Relaxed structures from a DFT study of the etch step (*O)3Hf(OH) + HCl(g) → (*O)3HfCl + H2O(g) (HCl replacing OH; Hf in place of the reacting Si atom) on α-cristobalite SiO2(101) with 4.9 single silanols per nm²

They can include metastable forms, forms that only their symmetry keeps from distorting, and reference structures, such as a clean host or a free molecule. Many lattices were held, and may come from another functional. Learned potentials proposed many of the starting structures, and made any amorphous part.

A slab (16 H, 1 Hf, 64 O and 31 Si atoms), relaxed in r2SCAN+rVV10 with the first 40 atoms held:
112
Lattice="12.8567 0 0 -2.0524 12.6918 0 0 0 22.5" pbc="T T F"
H 7.08 2.814 6
H 3.353 5.987 6
H -0.375 9.16 6
H 8.755 12.333 6
H 1.73 0.184 6.474
H 10.859 3.357 6.474
H 7.132 6.53 6.474
H 3.405 9.703 6.474
O 5.86 1.102 7.332
O 2.133 4.275 7.332
O 11.262 7.448 7.332
O 7.535 10.621 7.332
Si 6.589 2.542 7.355
Si 2.862 5.715 7.355
Si -0.866 8.888 7.355
Si 8.264 12.061 7.355
Si 2.254 0.295 7.843
O 9.267 0.518 7.774
Si 11.383 3.467 7.843
O 5.539 3.691 7.774
Si 7.656 6.64 7.843
O 1.812 6.864 7.774
Si 3.929 9.813 7.843
O 10.941 10.037 7.774
O 0 2.816 7.898
O 9.129 5.989 7.898
O 5.402 9.162 7.898
O 1.675 12.335 7.898
Si 5.232 0.017 8.345
O 2.383 1.84 8.29
Si 1.505 3.19 8.345
O 11.512 5.013 8.29
Si 10.634 6.363 8.345
O 7.785 8.186 8.29
Si 6.907 9.536 8.345
O 4.058 11.358 8.29
O 7.806 2.577 8.414
O 4.078 5.75 8.414
O 0.351 8.923 8.414
O 9.481 12.096 8.414
Si 9.106 1.718 8.862
O 10.408 2.675 8.864
Si 5.379 4.892 8.854
O 6.681 5.847 8.864
Si 1.651 8.066 8.852
O 2.955 9.021 8.866
Si 10.779 11.239 8.852
O -0.774 12.193 8.864
O 5.214 0.626 9.843
O 1.54 3.883 9.801
O 10.654 7.024 9.817
O 6.933 10.147 9.833
O 8.925 1.162 10.373
O 5.196 4.311 10.352
O 1.46 7.494 10.352
O 10.57 10.673 10.352
Si 4.382 0.455 11.216
O 0.133 2.22 11.217
Si 0.865 3.662 11.242
O 9.093 5.463 11.231
O 5.559 8.354 11.222
Si 6.215 9.836 11.239
O 1.559 11.718 11.216
Si 9.953 6.834 11.252
O 3.35 1.691 11.402
O 5.093 10.949 11.547
O -0.179 4.854 11.553
O 8.985 8.087 11.567
Si 9.472 1.454 11.884
Si 5.66 4.453 11.898
Si 1.913 7.728 11.89
Si 11.028 10.907 11.888
O 10.939 0.817 12.082
O 9.616 3.047 12.137
O 7.153 3.882 12.132
O 3.382 7.121 12.161
O 2.019 9.303 12.242
O -0.402 10.208 12.167
O -1.617 12.473 12.224
Si 12.48 1.174 12.35
Si 8.685 4.35 12.344
O 2.016 3.727 12.386
O 5.712 5.995 12.365
O 11.103 6.81 12.393
Si 4.946 7.412 12.401
O 7.337 9.979 12.409
Si 1.134 10.65 12.371
O 5.398 0.536 12.472
Si 3.264 2.729 12.655
Si -0.421 5.951 12.725
Si 8.699 9.165 12.744
O 4.622 3.594 12.797
O 0.844 6.957 12.832
O 8.483 0.755 12.944
O 9.923 10.214 12.851
Hf 4.914 12.219 12.981
O -0.145 1.847 13.815
O 8.91 4.987 13.827
O 5.172 8.147 13.841
O 1.362 11.336 13.833
O 2.874 1.923 14.019
H 3.24 1.035 14.136
H 0.773 1.813 14.133
O -0.766 5.199 14.128
O 8.364 8.403 14.145
H 9.821 4.947 14.155
H 6.09 8.162 14.151
H -0.375 4.328 14.276
H 8.796 7.559 14.32
H 2.221 11.185 14.259
O 4.374 11.21 14.566
H 4.549 10.284 14.771

A slab (16 H, 1 Hf, 64 O and 31 Si atoms), relaxed in r2SCAN+rVV10 with the first 40 atoms held:
112
Lattice="12.8567 0 0 -2.0524 12.6918 0 0 0 25" pbc="T T F"
H 7.08 2.814 6
H 3.353 5.987 6
H -0.375 9.16 6
H 8.755 12.333 6
H 1.73 0.184 6.474
H 10.859 3.357 6.474
H 7.132 6.53 6.474
H 3.405 9.703 6.474
O 5.86 1.102 7.332
O 2.133 4.275 7.332
O 11.262 7.448 7.332
O 7.535 10.621 7.332
Si 6.589 2.542 7.355
Si 2.862 5.715 7.355
Si -0.866 8.888 7.355
Si 8.264 12.061 7.355
Si 2.254 0.295 7.843
O 9.267 0.518 7.774
Si 11.383 3.467 7.843
O 5.539 3.691 7.774
Si 7.656 6.64 7.843
O 1.812 6.864 7.774
Si 3.929 9.813 7.843
O 10.941 10.037 7.774
O 0 2.816 7.898
O 9.129 5.989 7.898
O 5.402 9.162 7.898
O 1.675 12.335 7.898
Si 5.232 0.017 8.345
O 2.383 1.84 8.29
Si 1.505 3.19 8.345
O 11.512 5.013 8.29
Si 10.634 6.363 8.345
O 7.785 8.186 8.29
Si 6.907 9.536 8.345
O 4.058 11.358 8.29
O 7.806 2.577 8.414
O 4.078 5.75 8.414
O 0.351 8.923 8.414
O 9.481 12.096 8.414
Si 9.106 1.717 8.862
O 10.408 2.674 8.864
Si 5.379 4.892 8.853
O 6.681 5.848 8.864
Si 1.652 8.066 8.851
O 2.956 9.021 8.867
Si 10.779 11.239 8.852
O -0.774 12.192 8.864
O 5.215 0.625 9.844
O 1.539 3.883 9.801
O 10.656 7.024 9.817
O 6.932 10.146 9.833
O 8.925 1.162 10.374
O 5.194 4.311 10.351
O 1.46 7.494 10.351
O 10.567 10.673 10.351
Si 4.382 0.454 11.216
O 0.135 2.218 11.218
Si 0.864 3.661 11.242
O 9.094 5.461 11.226
O 5.559 8.352 11.219
Si 6.214 9.834 11.238
O 1.556 11.718 11.214
Si 9.954 6.832 11.251
O 3.353 1.692 11.4
O 5.092 10.946 11.548
O -0.181 4.853 11.554
O 8.984 8.084 11.568
Si 9.472 1.455 11.885
Si 5.659 4.453 11.897
Si 1.912 7.728 11.889
Si 11.025 10.904 11.887
O 10.938 0.819 12.087
O 9.615 3.048 12.138
O 7.152 3.882 12.129
O 3.381 7.122 12.159
O 2.017 9.303 12.243
O -0.404 10.204 12.161
O -1.62 12.47 12.225
Si 8.684 4.35 12.34
Si 12.481 1.173 12.352
O 2.016 3.729 12.384
O 5.711 5.995 12.364
O 11.102 6.808 12.393
Si 4.945 7.411 12.399
O 7.336 9.977 12.409
Si 1.131 10.649 12.368
O 5.396 0.531 12.474
Si 3.264 2.729 12.653
Si -0.422 5.95 12.725
Si 8.697 9.161 12.745
O 4.621 3.596 12.796
O 0.842 6.956 12.83
O 8.481 0.756 12.943
O 9.922 10.21 12.851
Hf 4.915 12.217 12.983
O -0.142 1.846 13.817
O 8.907 4.992 13.822
O 5.173 8.149 13.837
O 1.355 11.338 13.829
O 2.872 1.922 14.016
H 3.238 1.035 14.131
H 0.777 1.813 14.131
O -0.765 5.199 14.129
H 6.092 8.162 14.146
O 8.361 8.399 14.145
H 9.816 4.948 14.154
H -0.374 4.329 14.278
H 8.789 7.553 14.318
H 2.206 11.175 14.264
O 4.39 11.209 14.572
H 4.566 10.281 14.77

A slab (1 Cl, 17 H, 1 Hf, 64 O and 31 Si atoms), relaxed in r2SCAN+rVV10 with the first 40 atoms held:
114
Lattice="12.8567 0 0 -2.0524 12.6918 0 0 0 25" pbc="T T F"
H 7.08 2.814 6
H 3.353 5.987 6
H -0.375 9.16 6
H 8.755 12.333 6
H 1.73 0.184 6.474
H 10.859 3.357 6.474
H 7.132 6.53 6.474
H 3.405 9.703 6.474
O 5.86 1.102 7.332
O 2.133 4.275 7.332
O 11.262 7.448 7.332
O 7.535 10.621 7.332
Si 6.589 2.542 7.355
Si 2.862 5.715 7.355
Si -0.866 8.888 7.355
Si 8.264 12.061 7.355
Si 2.254 0.295 7.843
O 9.267 0.518 7.774
Si 11.383 3.467 7.843
O 5.539 3.691 7.774
Si 7.656 6.64 7.843
O 1.812 6.864 7.774
Si 3.929 9.813 7.843
O 10.941 10.037 7.774
O 0 2.816 7.898
O 9.129 5.989 7.898
O 5.402 9.162 7.898
O 1.675 12.335 7.898
Si 5.232 0.017 8.345
O 2.383 1.84 8.29
Si 1.505 3.19 8.345
O 11.512 5.013 8.29
Si 10.634 6.363 8.345
O 7.785 8.186 8.29
Si 6.907 9.536 8.345
O 4.058 11.358 8.29
O 7.806 2.577 8.414
O 4.078 5.75 8.414
O 0.351 8.923 8.414
O 9.481 12.096 8.414
Si 5.381 4.891 8.845
Si 1.654 8.065 8.849
Si 9.107 1.717 8.86
O 10.408 2.678 8.862
O 6.678 5.852 8.865
O 2.952 9.025 8.868
Si 10.777 11.238 8.85
O -0.774 12.189 8.867
O 5.21 0.644 9.831
O 1.544 3.863 9.811
O 10.689 7.018 9.815
O 6.861 10.192 9.827
O 5.208 4.277 10.328
O 1.49 7.471 10.346
O 10.548 10.653 10.34
O 8.949 1.151 10.366
Si 4.436 0.466 11.234
O 0.171 2.167 11.232
O 9.155 5.406 11.197
Si 9.99 6.789 11.243
O 5.509 8.45 11.226
O 1.61 11.726 11.236
Si 0.887 3.617 11.258
Si 6.199 9.932 11.281
O 3.397 1.695 11.454
O 8.998 8.021 11.549
O -0.166 4.802 11.578
O 5.146 11.026 11.784
Si 9.501 1.421 11.873
Si 5.708 4.449 11.856
Si 1.942 7.699 11.883
Si 11.047 10.843 11.867
O 10.966 0.775 12.081
O 9.657 3.011 12.146
O 7.191 3.865 12.1
O -0.369 10.14 12.072
O 5.795 6.018 12.236
O 3.416 7.102 12.189
O 2.042 9.273 12.237
O -1.6 12.402 12.232
Si 8.726 4.314 12.322
Si 4.989 7.401 12.337
Si 1.153 10.622 12.323
O 5.48 0.554 12.447
Si 12.511 1.113 12.356
O 2.03 3.696 12.407
O 11.133 6.777 12.392
O 7.404 9.951 12.378
Si 3.321 2.755 12.689
Si -0.393 5.918 12.731
Si 8.725 9.104 12.719
O 4.656 3.661 12.793
O 0.876 6.923 12.825
O 8.505 0.741 12.931
O 9.987 10.11 12.853
Hf 4.908 12.332 13.274
O -0.101 1.765 13.83
O 8.935 4.983 13.796
O 5.327 8.028 13.833
O 1.391 11.333 13.773
O 2.995 2.014 14.1
H 6.268 7.94 14.079
O 8.354 8.32 14.109
H 0.812 1.715 14.155
H 9.831 4.91 14.156
O -0.73 5.198 14.153
H 5.051 9.536 14.223
H -0.301 4.354 14.338
H 8.802 7.481 14.277
H 3.664 1.41 14.448
O 4.949 10.505 14.47
H 1.178 10.836 14.566
H 4.724 10.614 15.402
Cl 6.318 0.414 15.514

A slab (1 Cl, 17 H, 1 Hf, 64 O and 31 Si atoms), relaxed in r2SCAN+rVV10 with the first 40 atoms held:
114
Lattice="12.8567 0 0 -2.0524 12.6918 0 0 0 25" pbc="T T F"
H 7.08 2.814 6
H 3.353 5.987 6
H -0.375 9.16 6
H 8.755 12.333 6
H 1.73 0.184 6.474
H 10.859 3.357 6.474
H 7.132 6.53 6.474
H 3.405 9.703 6.474
O 5.86 1.102 7.332
O 2.133 4.275 7.332
O 11.262 7.448 7.332
O 7.535 10.621 7.332
Si 6.589 2.542 7.355
Si 2.862 5.715 7.355
Si -0.866 8.888 7.355
Si 8.264 12.061 7.355
Si 2.254 0.295 7.843
O 9.267 0.518 7.774
Si 11.383 3.467 7.843
O 5.539 3.691 7.774
Si 7.656 6.64 7.843
O 1.812 6.864 7.774
Si 3.929 9.813 7.843
O 10.941 10.037 7.774
O 0 2.816 7.898
O 9.129 5.989 7.898
O 5.402 9.162 7.898
O 1.675 12.335 7.898
Si 5.232 0.017 8.345
O 2.383 1.84 8.29
Si 1.505 3.19 8.345
O 11.512 5.013 8.29
Si 10.634 6.363 8.345
O 7.785 8.186 8.29
Si 6.907 9.536 8.345
O 4.058 11.358 8.29
O 7.806 2.577 8.414
O 4.078 5.75 8.414
O 0.351 8.923 8.414
O 9.481 12.096 8.414
Si 1.647 8.063 8.846
Si 9.109 1.721 8.85
O 10.409 2.678 8.863
Si 5.379 4.893 8.856
O 6.68 5.849 8.863
O 2.954 9.017 8.869
Si 10.779 11.237 8.853
O -0.774 12.192 8.864
O 5.239 0.619 9.847
O 1.549 3.873 9.805
O 10.675 7.023 9.814
O 6.884 10.145 9.846
O 1.418 7.452 10.321
O 10.565 10.669 10.35
O 8.95 1.152 10.356
O 5.206 4.318 10.358
Si 4.441 0.435 11.24
O 0.18 2.17 11.211
Si 0.889 3.623 11.249
O 9.108 5.452 11.204
Si 9.98 6.815 11.247
O 1.63 11.696 11.238
O 5.593 8.344 11.28
Si 6.252 9.826 11.296
O 3.396 1.659 11.432
O -0.176 4.792 11.575
O 9.016 8.063 11.57
O 5.143 10.915 11.737
Si 9.52 1.466 11.845
Si 1.913 7.657 11.845
Si 5.686 4.442 11.902
Si 11.076 10.867 11.875
O 3.383 7.017 12.035
O 10.968 0.801 12.075
O 9.663 3.054 12.103
O 7.181 3.867 12.116
O -0.345 10.164 12.08
O 2.058 9.227 12.193
O -1.583 12.431 12.234
Si 12.519 1.133 12.349
Si 8.712 4.342 12.322
Si 1.193 10.588 12.347
O 2.043 3.693 12.389
O 5.739 5.981 12.391
O 11.125 6.769 12.389
Si 4.915 7.364 12.382
O 7.416 9.955 12.421
O 5.47 0.535 12.489
Si 3.299 2.709 12.672
Si -0.407 5.905 12.733
O 4.654 3.582 12.804
O 0.87 6.896 12.82
Si 8.765 9.127 12.766
O 8.495 0.799 12.895
O 10.002 10.164 12.861
Hf 4.98 12.276 13.094
O -0.116 1.812 13.813
O 8.941 4.976 13.806
O 1.495 11.222 13.807
O 4.935 8.082 13.852
O 2.917 1.919 14.047
H 0.797 1.772 14.142
H 9.849 4.93 14.139
O -0.76 5.173 14.145
H 3.338 1.063 14.205
H 5.799 8.255 14.25
O 8.456 8.368 14.167
H -0.361 4.311 14.311
H 8.822 7.486 14.301
H 1.845 10.553 14.451
H 3.315 8.87 14.768
O 2.595 9.262 15.292
Cl 4.953 11.529 15.332
H 3.053 9.648 16.046

A slab (1 Cl, 17 H, 1 Hf, 64 O and 31 Si atoms), relaxed in r2SCAN+rVV10 with the first 40 atoms held:
114
Lattice="12.8567 0 0 -2.0524 12.6918 0 0 0 25" pbc="T T F"
H 7.08 2.814 6
H 3.353 5.987 6
H -0.375 9.16 6
H 8.755 12.333 6
H 1.73 0.184 6.474
H 10.859 3.357 6.474
H 7.132 6.53 6.474
H 3.405 9.703 6.474
O 5.86 1.102 7.332
O 2.133 4.275 7.332
O 11.262 7.448 7.332
O 7.535 10.621 7.332
Si 6.589 2.542 7.355
Si 2.862 5.715 7.355
Si -0.866 8.888 7.355
Si 8.264 12.061 7.355
Si 2.254 0.295 7.843
O 9.267 0.518 7.774
Si 11.383 3.467 7.843
O 5.539 3.691 7.774
Si 7.656 6.64 7.843
O 1.812 6.864 7.774
Si 3.929 9.813 7.843
O 10.941 10.037 7.774
O 0 2.816 7.898
O 9.129 5.989 7.898
O 5.402 9.162 7.898
O 1.675 12.335 7.898
Si 5.232 0.017 8.345
O 2.383 1.84 8.29
Si 1.505 3.19 8.345
O 11.512 5.013 8.29
Si 10.634 6.363 8.345
O 7.785 8.186 8.29
Si 6.907 9.536 8.345
O 4.058 11.358 8.29
O 7.806 2.577 8.414
O 4.078 5.75 8.414
O 0.351 8.923 8.414
O 9.481 12.096 8.414
Si 10.775 11.238 8.849
Si 9.106 1.718 8.86
O 10.408 2.675 8.864
Si 5.379 4.892 8.856
O 6.681 5.847 8.864
Si 1.652 8.068 8.856
O 2.958 9.02 8.867
O -0.774 12.187 8.866
O 5.23 0.612 9.85
O 1.54 3.875 9.805
O 10.66 7.022 9.817
O 6.94 10.147 9.832
O 10.516 10.662 10.335
O 8.932 1.156 10.37
O 5.193 4.316 10.356
O 1.466 7.527 10.369
Si 4.409 0.417 11.228
O 0.164 2.185 11.222
O 9.117 5.429 11.214
Si 9.963 6.808 11.25
O 5.579 8.329 11.205
Si 6.231 9.812 11.234
O 1.565 11.691 11.193
Si 0.881 3.634 11.252
O 3.383 1.656 11.42
O -0.168 4.818 11.577
O 8.977 8.045 11.575
O 5.099 10.915 11.551
Si 9.487 1.435 11.878
Si 5.66 4.441 11.904
Si 1.909 7.744 11.914
Si 11.011 10.863 11.861
O 10.954 0.8 12.075
O 7.158 3.881 12.125
O -0.419 10.135 12.051
O 9.615 3.023 12.159
O 3.387 7.153 12.173
O -1.615 12.423 12.214
Si 12.501 1.135 12.349
Si 8.693 4.335 12.34
O 1.992 9.31 12.328
Si 1.084 10.65 12.346
O 2.04 3.699 12.387
O 5.699 5.981 12.388
O 11.112 6.785 12.389
Si 4.957 7.408 12.397
O 7.348 9.957 12.405
O 5.424 0.46 12.489
Si 3.282 2.695 12.669
Si -0.414 5.93 12.734
Si 8.699 9.128 12.749
O 4.637 3.568 12.804
O 0.85 6.935 12.835
O 8.495 0.713 12.923
O 9.933 10.166 12.852
Hf 4.953 12.163 13
O 1.218 11.477 13.736
O -0.122 1.794 13.818
O 8.917 4.994 13.814
O 5.224 8.17 13.823
O 2.893 1.884 14.028
H 3.207 0.97 14.105
H 0.797 1.767 14.133
O -0.77 5.198 14.145
H 6.139 8.117 14.144
O 8.349 8.366 14.147
H 9.823 4.944 14.153
H -0.351 4.349 14.33
H 8.776 7.519 14.323
H 4.863 10.047 14.496
O 4.724 11.008 14.601
H 1.43 11.057 14.59
H 3.586 10.985 15.663
Cl 2.518 10.871 16.489

A slab (1 Cl, 17 H, 1 Hf, 64 O and 31 Si atoms), relaxed in r2SCAN+rVV10 with the first 40 atoms held:
114
Lattice="12.8567 0 0 -2.0524 12.6918 0 0 0 25" pbc="T T F"
H 7.08 2.814 6
H 3.353 5.987 6
H -0.375 9.16 6
H 8.755 12.333 6
H 1.73 0.184 6.474
H 10.859 3.357 6.474
H 7.132 6.53 6.474
H 3.405 9.703 6.474
O 5.86 1.102 7.332
O 2.133 4.275 7.332
O 11.262 7.448 7.332
O 7.535 10.621 7.332
Si 6.589 2.542 7.355
Si 2.862 5.715 7.355
Si -0.866 8.888 7.355
Si 8.264 12.061 7.355
Si 2.254 0.295 7.843
O 9.267 0.518 7.774
Si 11.383 3.467 7.843
O 5.539 3.691 7.774
Si 7.656 6.64 7.843
O 1.812 6.864 7.774
Si 3.929 9.813 7.843
O 10.941 10.037 7.774
O 0 2.816 7.898
O 9.129 5.989 7.898
O 5.402 9.162 7.898
O 1.675 12.335 7.898
Si 5.232 0.017 8.345
O 2.383 1.84 8.29
Si 1.505 3.19 8.345
O 11.512 5.013 8.29
Si 10.634 6.363 8.345
O 7.785 8.186 8.29
Si 6.907 9.536 8.345
O 4.058 11.358 8.29
O 7.806 2.577 8.414
O 4.078 5.75 8.414
O 0.351 8.923 8.414
O 9.481 12.096 8.414
Si 1.651 8.064 8.848
Si 9.108 1.719 8.858
O 10.408 2.678 8.863
Si 5.379 4.892 8.851
O 6.679 5.85 8.865
O 2.954 9.02 8.869
Si 10.777 11.238 8.852
O -0.773 12.189 8.866
O 5.226 0.615 9.848
O 1.543 3.879 9.803
O 10.673 7.025 9.815
O 6.894 10.156 9.837
O 5.201 4.3 10.346
O 1.456 7.468 10.338
O 10.546 10.671 10.348
O 8.945 1.163 10.368
Si 4.416 0.456 11.237
O 0.18 2.18 11.22
Si 0.883 3.636 11.248
O 9.096 5.46 11.201
Si 9.969 6.821 11.244
O 5.571 8.363 11.245
O 1.576 11.725 11.241
Si 6.221 9.855 11.271
O 3.379 1.694 11.403
O -0.18 4.808 11.571
O 9.001 8.069 11.562
O 5.11 10.941 11.676
Si 9.508 1.474 11.867
Si 5.685 4.435 11.885
Si 1.912 7.693 11.873
Si 11.04 10.871 11.877
O 10.964 0.815 12.08
O 9.667 3.069 12.104
O 7.178 3.865 12.111
O 3.385 7.08 12.136
O -0.384 10.156 12.084
O 2.028 9.267 12.221
O -1.602 12.431 12.24
Si 8.707 4.347 12.317
O 5.743 5.985 12.339
Si 1.143 10.615 12.339
Si 12.511 1.143 12.355
O 2.036 3.718 12.389
O 11.11 6.776 12.392
Si 4.946 7.378 12.365
O 7.378 9.966 12.407
O 5.418 0.552 12.496
Si 3.291 2.727 12.657
Si -0.416 5.917 12.731
Si 8.722 9.135 12.749
O 4.646 3.6 12.8
O 0.852 6.922 12.822
O 8.503 0.825 12.935
O 9.963 10.165 12.863
Hf 4.957 12.288 13.075
O -0.112 1.819 13.819
O 8.921 4.994 13.8
O 5.123 8.074 13.848
O 1.391 11.289 13.803
O 2.909 1.925 14.026
H 0.807 1.782 14.134
H 9.826 4.939 14.142
O -0.753 5.183 14.145
O 8.371 8.359 14.138
H 3.351 1.08 14.179
H 6.03 8.226 14.158
H -0.369 4.31 14.294
H 8.758 7.486 14.279
H 1.686 10.683 14.497
O 4.801 11.578 14.845
H 3.916 8.582 14.853
H 4.344 10.963 15.426
Cl 2.977 8.999 15.702

A slab (1 Cl, 15 H, 1 Hf, 63 O and 31 Si atoms), relaxed in r2SCAN+rVV10 with the first 40 atoms held:
111
Lattice="12.8567 0 0 -2.0524 12.6918 0 0 0 25" pbc="T T F"
H 7.08 2.814 6
H 3.353 5.987 6
H -0.375 9.16 6
H 8.755 12.333 6
H 1.73 0.184 6.474
H 10.859 3.357 6.474
H 7.132 6.53 6.474
H 3.405 9.703 6.474
O 5.86 1.102 7.332
O 2.133 4.275 7.332
O 11.262 7.448 7.332
O 7.535 10.621 7.332
Si 6.589 2.542 7.355
Si 2.862 5.715 7.355
Si -0.866 8.888 7.355
Si 8.264 12.061 7.355
Si 2.254 0.295 7.843
O 9.267 0.518 7.774
Si 11.383 3.467 7.843
O 5.539 3.691 7.774
Si 7.656 6.64 7.843
O 1.812 6.864 7.774
Si 3.929 9.813 7.843
O 10.941 10.037 7.774
O 0 2.816 7.898
O 9.129 5.989 7.898
O 5.402 9.162 7.898
O 1.675 12.335 7.898
Si 5.232 0.017 8.345
O 2.383 1.84 8.29
Si 1.505 3.19 8.345
O 11.512 5.013 8.29
Si 10.634 6.363 8.345
O 7.785 8.186 8.29
Si 6.907 9.536 8.345
O 4.058 11.358 8.29
O 7.806 2.577 8.414
O 4.078 5.75 8.414
O 0.351 8.923 8.414
O 9.481 12.096 8.414
Si 10.778 11.239 8.846
Si 9.108 1.719 8.855
O 10.409 2.675 8.863
Si 5.377 4.891 8.853
O 6.679 5.846 8.865
Si 1.65 8.066 8.851
O 2.955 9.021 8.868
O -0.771 12.189 8.866
O 5.244 0.619 9.847
O 1.564 3.882 9.799
O 10.647 7.017 9.822
O 6.913 10.139 9.843
O 5.179 4.291 10.341
O 10.547 10.669 10.337
O 8.946 1.143 10.36
O 1.444 7.502 10.351
Si 4.457 0.417 11.239
O 0.198 2.175 11.191
Si 0.906 3.628 11.243
O 1.663 11.665 11.229
O 9.124 5.448 11.26
Si 9.984 6.818 11.279
O 5.588 8.335 11.264
Si 6.272 9.802 11.282
O 3.397 1.621 11.449
O -0.154 4.795 11.573
O 9.026 8.067 11.628
O 5.15 10.903 11.674
Si 9.534 1.448 11.848
Si 5.687 4.406 11.876
Si 1.937 7.675 11.883
Si 11.068 10.876 11.852
O 10.992 0.79 12.045
O 7.179 3.812 12.043
O -0.359 10.139 12.03
O 9.666 3.034 12.107
O 3.411 7.055 12.075
O -1.549 12.438 12.202
Si 12.538 1.134 12.323
Si 8.692 4.309 12.332
O 2.045 9.241 12.307
Si 1.157 10.592 12.329
O 2.062 3.685 12.38
O 5.748 5.942 12.354
O 11.159 6.771 12.389
Si 4.967 7.346 12.399
O 7.409 9.939 12.427
O 5.49 0.494 12.486
Si 3.305 2.69 12.674
Si -0.386 5.897 12.742
O 4.668 3.546 12.797
O 0.892 6.893 12.837
Si 8.782 9.155 12.811
O 8.539 0.751 12.914
O 10.006 10.209 12.861
Hf 5.007 12.228 13.052
O -0.105 1.811 13.79
O 8.793 4.869 13.847
O 1.334 11.361 13.764
O 5.243 7.936 13.885
H 0.81 1.792 14.117
O 2.914 1.905 14.051
H 3.276 1.015 14.16
H 9.67 5.076 14.194
O -0.704 5.157 14.153
H 4.908 8.798 14.161
H -0.416 4.241 14.251
O 8.669 8.491 14.276
H 7.874 7.984 14.471
H 1.277 10.833 14.565
Cl 4.742 11.106 15.121

A slab (1 Cl, 15 H, 1 Hf, 63 O and 31 Si atoms), relaxed in r2SCAN+rVV10 with the first 40 atoms held:
111
Lattice="12.8567 0 0 -2.0524 12.6918 0 0 0 25" pbc="T T F"
H 7.08 2.814 6
H 3.353 5.987 6
H -0.375 9.16 6
H 8.755 12.333 6
H 1.73 0.184 6.474
H 10.859 3.357 6.474
H 7.132 6.53 6.474
H 3.405 9.703 6.474
O 5.86 1.102 7.332
O 2.133 4.275 7.332
O 11.262 7.448 7.332
O 7.535 10.621 7.332
Si 6.589 2.542 7.355
Si 2.862 5.715 7.355
Si -0.866 8.888 7.355
Si 8.264 12.061 7.355
Si 2.254 0.295 7.843
O 9.267 0.518 7.774
Si 11.383 3.467 7.843
O 5.539 3.691 7.774
Si 7.656 6.64 7.843
O 1.812 6.864 7.774
Si 3.929 9.813 7.843
O 10.941 10.037 7.774
O 0 2.816 7.898
O 9.129 5.989 7.898
O 5.402 9.162 7.898
O 1.675 12.335 7.898
Si 5.232 0.017 8.345
O 2.383 1.84 8.29
Si 1.505 3.19 8.345
O 11.512 5.013 8.29
Si 10.634 6.363 8.345
O 7.785 8.186 8.29
Si 6.907 9.536 8.345
O 4.058 11.358 8.29
O 7.806 2.577 8.414
O 4.078 5.75 8.414
O 0.351 8.923 8.414
O 9.481 12.096 8.414
Si 1.648 8.066 8.849
Si 10.779 11.239 8.847
Si 9.107 1.719 8.856
O 10.409 2.676 8.864
Si 5.377 4.891 8.853
O 6.68 5.846 8.866
O 2.956 9.017 8.869
O -0.772 12.19 8.865
O 5.246 0.626 9.841
O 1.57 3.879 9.8
O 10.659 7.014 9.821
O 6.903 10.13 9.85
O 5.182 4.299 10.345
O 1.422 7.499 10.345
O 10.557 10.671 10.339
O 8.943 1.148 10.363
Si 4.467 0.397 11.234
O 0.2 2.164 11.182
Si 0.914 3.613 11.242
O 9.141 5.427 11.246
O 1.689 11.638 11.209
Si 9.998 6.801 11.275
O 5.633 8.301 11.269
Si 6.288 9.784 11.304
O 3.393 1.587 11.458
O -0.147 4.779 11.576
O 9.034 8.043 11.627
O 5.16 10.863 11.727
Si 9.531 1.434 11.854
Si 5.684 4.393 11.882
Si 1.934 7.657 11.87
Si 11.088 10.877 11.852
O 10.994 0.781 12.037
O 3.404 7.01 12.021
O -0.336 10.151 12.025
O 9.664 3.02 12.132
O 7.182 3.817 12.05
O -1.539 12.439 12.208
Si 12.538 1.128 12.318
Si 8.7 4.304 12.33
O 2.061 9.217 12.305
Si 1.187 10.576 12.328
O 2.069 3.663 12.38
O 5.724 5.921 12.399
O 11.17 6.754 12.388
Si 4.948 7.333 12.371
O 7.443 9.918 12.433
O 5.513 0.488 12.466
Si 3.306 2.661 12.678
Si -0.377 5.881 12.744
O 4.672 3.517 12.794
O 0.904 6.872 12.839
Si 8.816 9.137 12.809
O 8.543 0.731 12.92
O 10.029 10.202 12.857
Hf 5.004 12.216 13.085
O -0.113 1.818 13.782
O 8.81 4.902 13.835
O 5.131 8.112 13.787
O 1.354 11.329 13.77
H 0.796 1.779 14.123
O 2.915 1.891 14.062
H 3.276 1.003 14.187
H -0.421 4.216 14.241
H 9.701 5.048 14.183
O -0.698 5.137 14.153
O 8.748 8.461 14.273
H 8.125 7.741 14.405
H 1.818 10.867 14.475
H 4.72 7.765 14.581
Cl 4.561 11.4 15.255
